Relaxed surfaces of Mg2Rh3P3 (Immm)

Miller indices refer to the conventional cell with roughly a = 3.8 Å, b = 3.8 Å, c = 32.0 Å. A slab's termination, or an adsorbate's site, needn't be the most stable one. Unless it was free, the lattice is the bulk crystal's, which may come from another functional.

A (001) slab (4 Mg, 6 P and 6 Rh atoms), relaxed in RPBE with the first 9 atoms held:
16
Lattice="3.8771 0 0 0 4.0009 0 0 0 29.7465" pbc="T T F"
Mg 0 0 11.049
P 1.939 2 12.017
Rh 1.939 0 13.1
Mg 0 2 14.464
P 1.939 0 15.375
Rh 0 0 16.813
Rh 1.939 2 16.813
P 1.939 0 18.251
Mg 0 2 19.162
P 0 0 7.239
Rh 0 2 8.46
Rh 1.939 0 8.579
P 1.939 2 9.801
Rh 1.939 0 20.49
P 1.939 2 21.721
Mg 0 0 22.184

A (001) slab with CO added as an adsorbate (1 C, 8 Mg, 1 O, 12 P and 12 Rh atoms), relaxed in RPBE with the first 26 atoms held:
34
Lattice="3.8771 4.0009 0 -3.8771 4.0009 0 0 0 29.7465" pbc="T T F"
P 0 0 5.989
P 0 4.001 5.989
Rh 0 2 7.21
Rh 0 6.001 7.21
Rh -1.939 4.001 7.329
Rh 1.939 4.001 7.329
P -1.939 2 8.551
P 1.939 2 8.551
Mg 0 0 9.799
Mg 0 4.001 9.799
P -1.939 2 10.767
P 1.939 2 10.767
Rh -1.939 4.001 11.85
Rh 1.939 4.001 11.85
Mg 0 2 13.214
Mg 0 6.001 13.214
P -1.939 4.001 14.125
P 1.939 4.001 14.125
Rh 0 0 15.563
Rh -1.939 2 15.563
Rh 1.939 2 15.563
Rh 0 4.001 15.563
P -1.939 4.001 17.001
P 1.939 4.001 17.001
Mg 0 2 17.912
Mg 0 6.001 17.912
Rh 1.94 3.86 19.255
Rh -1.954 4.131 19.258
P -1.916 1.998 20.083
P 1.933 2.002 20.726
Mg -0.029 0.265 21.134
Mg -0.001 3.898 21.15
C -0.564 5.844 22.077
O -0.183 6.895 22.661

A (001) slab with CO added as an adsorbate (1 C, 8 Mg, 1 O, 12 P and 12 Rh atoms), relaxed in RPBE with the first 26 atoms held:
34
Lattice="3.8771 4.0009 0 -3.8771 4.0009 0 0 0 29.7465" pbc="T T F"
P 0 0 5.989
P 0 4.001 5.989
Rh 0 2 7.21
Rh 0 6.001 7.21
Rh -1.939 4.001 7.329
Rh 1.939 4.001 7.329
P -1.939 2 8.551
P 1.939 2 8.551
Mg 0 0 9.799
Mg 0 4.001 9.799
P -1.939 2 10.767
P 1.939 2 10.767
Rh -1.939 4.001 11.85
Rh 1.939 4.001 11.85
Mg 0 2 13.214
Mg 0 6.001 13.214
P -1.939 4.001 14.125
P 1.939 4.001 14.125
Rh 0 0 15.563
Rh -1.939 2 15.563
Rh 1.939 2 15.563
Rh 0 4.001 15.563
P -1.939 4.001 17.001
P 1.939 4.001 17.001
Mg 0 2 17.912
Mg 0 6.001 17.912
Rh -1.871 4.053 19.252
Rh 1.871 4.053 19.252
P -1.779 2.048 20.382
P 1.779 2.048 20.382
Mg 0 7.903 21.045
Mg 0 4.528 21.181
C 0 1.985 21.802
O 0 2.997 22.553

A (001) slab with CO added as an adsorbate (1 C, 8 Mg, 1 O, 12 P and 12 Rh atoms), relaxed in RPBE with the first 26 atoms held:
34
Lattice="3.8771 4.0009 0 -3.8771 4.0009 0 0 0 29.7465" pbc="T T F"
P 0 0 5.989
P 0 4.001 5.989
Rh 0 2 7.21
Rh 0 6.001 7.21
Rh -1.939 4.001 7.329
Rh 1.939 4.001 7.329
P -1.939 2 8.551
P 1.939 2 8.551
Mg 0 0 9.799
Mg 0 4.001 9.799
P -1.939 2 10.767
P 1.939 2 10.767
Rh -1.939 4.001 11.85
Rh 1.939 4.001 11.85
Mg 0 2 13.214
Mg 0 6.001 13.214
P -1.939 4.001 14.125
P 1.939 4.001 14.125
Rh 0 0 15.563
Rh -1.939 2 15.563
Rh 1.939 2 15.563
Rh 0 4.001 15.563
P -1.939 4.001 17.001
P 1.939 4.001 17.001
Mg 0 2 17.912
Mg 0 6.001 17.912
Rh -1.999 3.658 19.233
Rh 2.019 4.361 19.225
P 1.926 1.99 20.076
Mg 0.014 3.991 20.859
P -1.898 1.976 21.054
Mg -0.059 7.701 21.084
C -0.106 0.613 23.173
O -0.095 1.072 24.227

A (001) slab (8 Mg, 12 P and 12 Rh atoms), relaxed in RPBE with the first 26 atoms held:
32
Lattice="3.8771 4.0009 0 -3.8771 4.0009 0 0 0 29.7465" pbc="T T F"
P 0 0 5.989
P 0 4.001 5.989
Rh 0 2 7.21
Rh 0 6.001 7.21
Rh -1.939 4.001 7.329
Rh 1.939 4.001 7.329
P -1.939 2 8.551
P 1.939 2 8.551
Mg 0 0 9.799
Mg 0 4.001 9.799
P -1.939 2 10.767
P 1.939 2 10.767
Rh -1.939 4.001 11.85
Rh 1.939 4.001 11.85
Mg 0 2 13.214
Mg 0 6.001 13.214
P -1.939 4.001 14.125
P 1.939 4.001 14.125
Rh 0 0 15.563
Rh -1.939 2 15.563
Rh 1.939 2 15.563
Rh 0 4.001 15.563
P -1.939 4.001 17.001
P 1.939 4.001 17.001
Mg 0 2 17.912
Mg 0 6.001 17.912
Rh 1.944 3.588 19.216
Rh -1.938 4.403 19.221
P -1.939 2.007 20.081
Mg -0.024 0.109 20.955
Mg 0.008 4.007 20.951
P -1.914 6.013 21.126
